Relaxed point defects in SiTh3S8 (I-42m)

Each is one defect in a periodic cell, named by the atoms that it adds and removes. Nearby atoms may have rearranged, and its site needn't be the most stable one. Unless it was free, the lattice is the bulk crystal's, which may come from another functional.

F in place of one S atom (FS39Si5Th15, charge +1), loosely relaxed in r2SCAN+rVV10:
60
Lattice="9.7452 3.2484 -6.7908 -3.2484 9.7452 -6.7908 9.7452 3.2484 6.7908" pbc="T T T"
Th 6.652 9.722 -10.21
Th 9.892 12.877 -10.027
S 5.261 11.673 -8.968
S 7.781 7.674 -8.862
S 8.516 11.009 -8.059
S 4.541 8.494 -7.913
S 1.948 11.081 -7.904
Si 9.783 9.792 -6.77
Th 6.504 6.443 -6.742
Si 3.214 9.785 -6.726
Th 12.968 12.946 -6.61
S 8.506 8.486 -5.581
S 14.892 14.878 -5.648
S 4.559 4.518 -5.51
F 11.063 5.555 -5.501
S 2.004 8.458 -5.479
S 4.516 11.046 -5.531
S 10.93 11.183 -5.54
S 7.94 5.156 -4.785
S -1.362 8.039 -4.843
S 7.729 11.769 -4.754
S 5.298 7.729 -4.667
S 11.797 8.17 -4.689
S 1.232 5.3 -4.612
S 14.37 11.685 -4.64
S 11.767 14.264 -4.546
Th 9.975 6.531 -3.599
Th 3.328 6.457 -3.362
Th 6.688 9.677 -3.438
Th 9.681 13.058 -3.377
Th 6.518 3.345 -3.322
Th 13.028 9.924 -3.119
S 11.003 4.429 -2.262
S 8.626 8.396 -2.122
S 4.521 10.974 -2.104
S 4.455 4.445 -2.028
S 14.957 8.449 -2.021
S 2.18 8.469 -2.004
S 10.92 11.111 -1.976
S 1.855 1.898 -1.882
S 18.081 7.656 -1.369
S 7.691 11.569 -1.341
S 7.788 5.185 -1.249
S 1.307 5.274 -1.18
S 5.299 7.769 -1.183
S 11.753 7.765 -1.168
S 14.312 5.178 -1.123
Si 5.738 12.216 -0.791
Th 9.732 3.254 -0.093
Si 6.544 6.458 -0.003
Si 13.03 6.487 0.042
Th 3.133 3.32 0.137
Th 9.732 9.717 0.051
S 5.291 5.192 1.248
S 7.85 7.745 1.22
S 11.722 5.234 1.251
S 8.525 4.506 2.026
S 4.335 2.007 2.21
Th 6.452 3.337 3.264
Th 9.786 6.456 3.377

F in place of one S atom (FS39Si5Th15, charge -1), loosely relaxed in r2SCAN+rVV10:
60
Lattice="9.7452 3.2484 -6.7908 -3.2484 9.7452 -6.7908 9.7452 3.2484 6.7908" pbc="T T T"
Th 9.901 13.227 -10.384
Th 6.475 9.783 -10.285
S 5.24 11.785 -8.971
S 7.725 7.786 -8.929
S 4.541 8.407 -8.072
S 2.058 10.983 -8.031
S 8.459 10.976 -8.039
Th 6.555 12.98 -6.87
Th 6.566 6.479 -6.8
Si 3.353 9.694 -6.837
Si 9.732 9.703 -6.818
Th 12.886 12.952 -6.788
Si 9.81 3.276 -6.608
S 4.796 10.882 -5.723
S 4.482 4.542 -5.577
S 2.056 8.463 -5.583
S 11.021 10.927 -5.571
S 14.769 14.808 -5.645
S 8.47 8.456 -5.543
S 8.002 5.1 -4.812
S -1.411 8.066 -4.803
S 7.809 11.747 -4.773
S 14.163 11.721 -4.667
S 11.576 14.216 -4.706
S 1.095 5.378 -4.588
S 11.781 7.495 -4.611
S 5.36 7.597 -4.585
Th 6.491 3.204 -3.562
Th 6.449 9.823 -3.455
Th 12.903 9.698 -3.443
Th 3.233 6.467 -3.342
Th 9.643 12.988 -3.27
Th 9.624 6.595 -3.236
S 10.953 4.452 -2.306
S 4.374 10.946 -2.168
S 4.496 4.398 -2.136
S 1.9 8.472 -2.137
S 10.968 10.983 -2.084
S 8.34 8.531 -2.003
S 14.84 8.528 -2.009
S 1.911 1.912 -1.832
S 18.124 7.843 -1.281
S 7.682 11.625 -1.338
S 1.31 5.161 -1.162
S 7.743 5.274 -1.229
S 14.196 5.269 -1.246
S 5.107 7.75 -1.193
S 11.601 7.8 -1.15
Si 6.453 6.548 -0.002
Si 12.931 6.517 0.01
Th 9.627 9.855 0.033
Th 3.468 3.132 0.112
S 11.654 5.281 1.248
S 7.714 7.842 1.214
F 2.505 1.304 1.284
S 5.237 5.263 1.265
S 5.075 1.998 2.039
S 8.562 4.555 2.024
Th 9.778 6.494 3.499
Th 6.646 3.486 3.569

F in place of one S atom (FS39Si5Th15, atomic moments summing to 0.5 μB), loosely relaxed in r2SCAN+rVV10:
60
Lattice="9.7452 3.2484 -6.7908 -3.2484 9.7452 -6.7908 9.7452 3.2484 6.7908" pbc="T T T"
Th 6.495 9.761 -10.268
Th 9.476 13.182 -10.053
S 5.449 11.989 -9.088
S 7.742 7.743 -8.95
S 4.599 8.535 -8.101
S 2.037 11.079 -8.034
S 8.414 11.097 -8.003
Si 3.292 9.746 -6.852
Th 12.939 12.962 -6.868
Th 6.531 6.516 -6.801
Si 9.719 9.785 -6.813
Th 6.505 12.992 -6.754
Si 16.205 16.173 -6.789
S 2.032 8.456 -5.653
S 4.601 11.043 -5.664
S 4.554 4.526 -5.572
S 8.414 8.534 -5.64
S 11.013 11.049 -5.605
S 14.908 14.912 -5.637
S 10.987 4.474 -5.349
S 14.246 11.725 -4.775
S 1.266 5.227 -4.711
S -1.184 7.764 -4.658
S 5.233 7.769 -4.735
S 11.649 7.789 -4.682
S 7.763 11.78 -4.654
S 11.764 14.234 -4.704
S 7.777 5.304 -4.647
Th 13.02 9.744 -3.451
Th 6.45 3.303 -3.423
Th 3.216 6.562 -3.406
Th 6.583 9.694 -3.412
Th 9.776 13.017 -3.353
Th 9.938 6.218 -3.234
S 8.613 8.402 -2.185
S 1.87 8.563 -2.194
S 4.481 10.93 -2.193
S 4.403 4.476 -2.106
S 14.959 8.459 -2.079
S 11.033 10.983 -2.118
S 1.946 1.913 -1.931
F 10.919 4.431 -1.852
S 5.23 7.762 -1.268
S 7.78 5.173 -1.197
S 14.156 5.176 -1.219
S 1.264 5.263 -1.228
S 11.685 7.649 -1.199
S 18.201 7.742 -1.206
S 7.76 11.654 -1.202
Si 6.504 6.513 -0.016
Th 9.743 9.736 -0.022
Th 3.247 3.244 0.105
Si 12.999 6.484 0.053
S 5.239 5.214 1.212
S 7.779 7.805 1.178
S 11.726 5.202 1.264
S 4.561 1.915 2.107
S 8.509 4.559 2.098
Th 6.524 3.258 3.37
Th 9.808 6.504 3.457

F in place of one S atom (FS39Si5Th15, charge +1), relaxed in HSE06:
60
Lattice="9.7452 3.2484 -6.7908 -3.2484 9.7452 -6.7908 9.7452 3.2484 6.7908" pbc="T T T"
Th 6.647 9.72 -10.21
Th 9.898 12.872 -10.032
S 5.261 11.679 -8.97
S 7.776 7.67 -8.871
S 8.519 11.008 -8.059
S 4.533 8.493 -7.905
S 1.944 11.083 -7.901
Si 9.788 9.792 -6.769
Th 6.503 6.444 -6.743
Si 3.21 9.786 -6.722
Th 12.964 12.944 -6.607
S 14.882 14.86 -5.668
S 8.508 8.488 -5.581
S 4.557 4.524 -5.507
F 11.07 5.581 -5.498
S 2.004 8.453 -5.479
S 4.512 11.049 -5.53
S 10.929 11.187 -5.543
S 7.927 5.168 -4.778
S -1.341 7.994 -4.819
S 7.728 11.772 -4.754
S 5.311 7.717 -4.659
S 11.809 8.173 -4.679
S 1.216 5.312 -4.6
S 14.364 11.688 -4.631
S 11.771 14.258 -4.541
Th 9.982 6.542 -3.596
Th 3.33 6.46 -3.365
Th 6.696 9.674 -3.448
Th 9.679 13.066 -3.379
Th 6.518 3.342 -3.329
Th 13.028 9.926 -3.116
S 11.007 4.423 -2.25
S 8.625 8.399 -2.124
S 4.52 10.965 -2.111
S 4.449 4.433 -2.036
S 2.181 8.478 -2.01
S 14.955 8.459 -2.017
S 10.91 11.101 -1.981
S 1.866 1.92 -1.905
S 18.065 7.646 -1.386
S 7.679 11.553 -1.355
S 7.784 5.178 -1.247
S 1.312 5.277 -1.181
S 5.294 7.763 -1.18
S 11.753 7.772 -1.157
S 14.312 5.18 -1.119
Si 5.728 12.207 -0.807
Th 9.73 3.249 -0.095
Si 6.545 6.456 -0.001
Si 13.032 6.49 0.045
Th 3.138 3.328 0.141
Th 9.729 9.714 0.051
S 5.295 5.189 1.246
S 7.853 7.744 1.219
S 11.724 5.238 1.256
S 8.536 4.509 2.024
S 4.348 2.013 2.22
Th 6.457 3.352 3.264
Th 9.787 6.459 3.38

F in place of one S atom (FS39Si5Th15, atomic moments summing to 0.6 μB), relaxed in HSE06:
60
Lattice="9.7452 3.2484 -6.7908 -3.2484 9.7452 -6.7908 9.7452 3.2484 6.7908" pbc="T T T"
Th 6.757 9.689 -10.263
Th 9.923 12.907 -9.971
S 5.286 11.636 -9.024
S 7.804 7.688 -8.792
S 8.533 11.01 -8.023
S 4.478 8.472 -7.906
S 1.903 11.063 -7.904
Th 6.476 6.421 -6.763
Si 3.184 9.786 -6.731
Si 9.797 9.792 -6.728
Th 13.002 12.902 -6.603
S 14.873 14.852 -5.705
S 4.491 11.079 -5.576
S 4.622 4.496 -5.53
F 11.045 5.562 -5.463
S 8.506 8.506 -5.533
S 10.934 11.181 -5.496
S 2.032 8.478 -5.428
S 7.95 5.146 -4.843
S -1.335 8.143 -4.813
S 5.345 7.762 -4.69
S 14.435 11.623 -4.66
S 7.659 11.827 -4.71
S 1.391 5.315 -4.595
S 11.782 8.133 -4.627
S 11.808 14.183 -4.515
Th 9.928 6.529 -3.551
Th 6.547 3.321 -3.373
Th 6.746 9.664 -3.396
Th 9.655 13.097 -3.351
Th 3.433 6.497 -3.32
Th 12.97 9.965 -3.127
S 11.025 4.453 -2.206
S 4.501 10.944 -2.153
S 4.406 4.339 -2.1
S 14.955 8.499 -2.1
S 2.159 8.432 -1.959
S 8.612 8.364 -2.007
S 10.839 11.088 -1.966
S 1.794 1.933 -1.916
S 18.021 7.617 -1.453
S 7.773 5.088 -1.369
S 7.665 11.56 -1.335
S 5.279 7.729 -1.226
S 14.337 5.178 -1.107
S 1.313 5.282 -1.147
S 11.773 7.787 -1.128
Si 5.694 12.194 -0.853
Th 9.682 3.234 -0.127
Si 6.555 6.38 -0.023
Si 13.047 6.488 0.045
Th 3.09 3.298 0.15
Th 9.752 9.742 0.185
S 5.222 5.071 1.154
S 11.746 5.243 1.26
S 7.963 7.935 1.38
S 8.464 4.659 1.895
S 4.345 2.002 2.215
Th 6.466 3.377 3.185
Th 9.768 6.562 3.327

F in place of one S atom (FS39Si5Th15, charge -1), relaxed in HSE06:
60
Lattice="9.7452 3.2484 -6.7908 -3.2484 9.7452 -6.7908 9.7452 3.2484 6.7908" pbc="T T T"
Si 6.551 13 -13.414
Th 9.916 13.24 -10.386
Th 6.469 9.788 -10.284
S 5.244 11.789 -8.972
S 7.715 7.778 -8.938
S 4.539 8.408 -8.075
S 2.053 10.984 -8.03
S 8.446 10.967 -8.027
Th 6.553 12.974 -6.867
Th 6.557 6.479 -6.804
Si 3.353 9.696 -6.84
Si 9.73 9.697 -6.818
Th 12.89 12.954 -6.787
S 4.807 10.872 -5.732
S 4.484 4.539 -5.574
S 2.054 8.468 -5.585
S 11.027 10.919 -5.576
S 14.765 14.802 -5.634
S 8.47 8.447 -5.547
S 7.98 5.097 -4.81
S -1.396 8.052 -4.794
S 7.801 11.744 -4.768
S 14.158 11.726 -4.665
S 11.579 14.209 -4.701
S 1.093 5.378 -4.588
S 11.788 7.508 -4.597
S 5.364 7.599 -4.584
Th 6.491 3.192 -3.558
Th 6.446 9.827 -3.451
Th 12.908 9.703 -3.442
Th 3.234 6.473 -3.344
Th 9.638 12.983 -3.27
Th 9.619 6.596 -3.235
S 10.954 4.447 -2.298
S 4.366 10.948 -2.171
S 4.494 4.395 -2.137
S 1.899 8.477 -2.138
S 10.965 10.975 -2.09
S 8.345 8.532 -2.011
S 14.836 8.537 -2.008
S 1.91 1.916 -1.84
S 18.119 7.859 -1.277
S 7.687 11.606 -1.345
S 1.306 5.157 -1.167
S 7.748 5.277 -1.225
S 14.201 5.271 -1.242
S 5.11 7.755 -1.194
S 11.6 7.8 -1.149
Si 12.931 6.517 0.009
Si 6.457 6.554 -0.002
Th 9.621 9.853 0.027
Th 3.478 3.136 0.121
S 11.652 5.28 1.244
S 7.715 7.85 1.214
F 2.523 1.306 1.278
S 5.241 5.271 1.263
S 5.079 2.007 2.041
S 8.573 4.556 2.035
Th 9.777 6.495 3.496
Th 6.646 3.505 3.575
